Crystal record: RaCd2Bi2 (P-3m1)

RaCd2Bi2 was built from RaCd2As2 (P-3m1; itself a constructed crystal) by replacing As by Bi.

How was it computed?
The geometry is from r2SCAN (our DFT code, 540 eV cutoff) under symmetry constraints. Values from PBEsol (our DFT code), the machine-learned potential PET-MAD-S 1.6 and SCAN (VASP) follow a separate relaxation.

Computing times, on virtual CPUs of a shared AMD EPYC server
Method | k-points | One run
r2SCAN (our DFT code) | 9×9×5 | 72 s on 1 CPU
r2SCAN (VASP) | 9×9×5 | not given
PBEsol (our DFT code) | 9×9×5 | 61 s on 1 CPU
MGGAC (VASP) | 9×9×5 | not given
SCAN (VASP) | 9×9×5 | not given
HISS (our DFT code) | 9×9×5 | 71 s on 16 CPUs
HSE06 (our DFT code) | 9×9×5 | 56 s on 16 CPUs
PET-MAD-S 1.6 | n/a | under 1 s on 1 CPU
One run is the wall time to compute the 5-atom cell from scratch, at fixed geometry with those k-points, plus any analysis of its bands, orbitals and charges, which differs between methods.

The density of states is a broadened average over interpolated bands, and can be 20% or more from the value at the Fermi level itself.

Where are the atoms?
{"space_group": "P-3m1 (No. 164)", "abc_angstrom": [4.973, 4.973, 8.46], "angles": [90, 90, 120], "sites": [["Bi", "2d", 0.6667, 0.3333, 0.2684], ["Cd", "2d", 0.3333, 0.6667, 0.3714], ["Ra", "1a", 0, 0, 0]]}

What does the calculation predict?
Property | Method and value
Formation energy (eV/atom) | r2SCAN gives −0.506, PBEsol gives −0.371, PET-MAD-S 1.6 gives −0.525, SCAN gives −0.493
Volume per atom (Å³) | r2SCAN gives 36.24, PBEsol gives 34.80, PET-MAD-S 1.6 gives 36.37, SCAN gives 35.42
Bulk modulus (GPa) | PBEsol gives 35, PET-MAD-S 1.6 gives 43
Density of states at E_F (states/eV per atom) | r2SCAN gives 0.07, PBEsol gives 0.08, SCAN gives 0.07
Shear modulus (GPa) | PBEsol gives 6, PET-MAD-S 1.6 gives 16
Highest phonon at Γ (cm⁻¹) | r2SCAN gives 109, PBEsol gives 113, PET-MAD-S 1.6 gives 114

It has no band gap in r2SCAN, and the states at the Fermi level are mainly Bi p. It has none in HISS or HSE06 either.

What is known of its stability?
At 0 K, r2SCAN finds no imaginary vibration at the zone centre.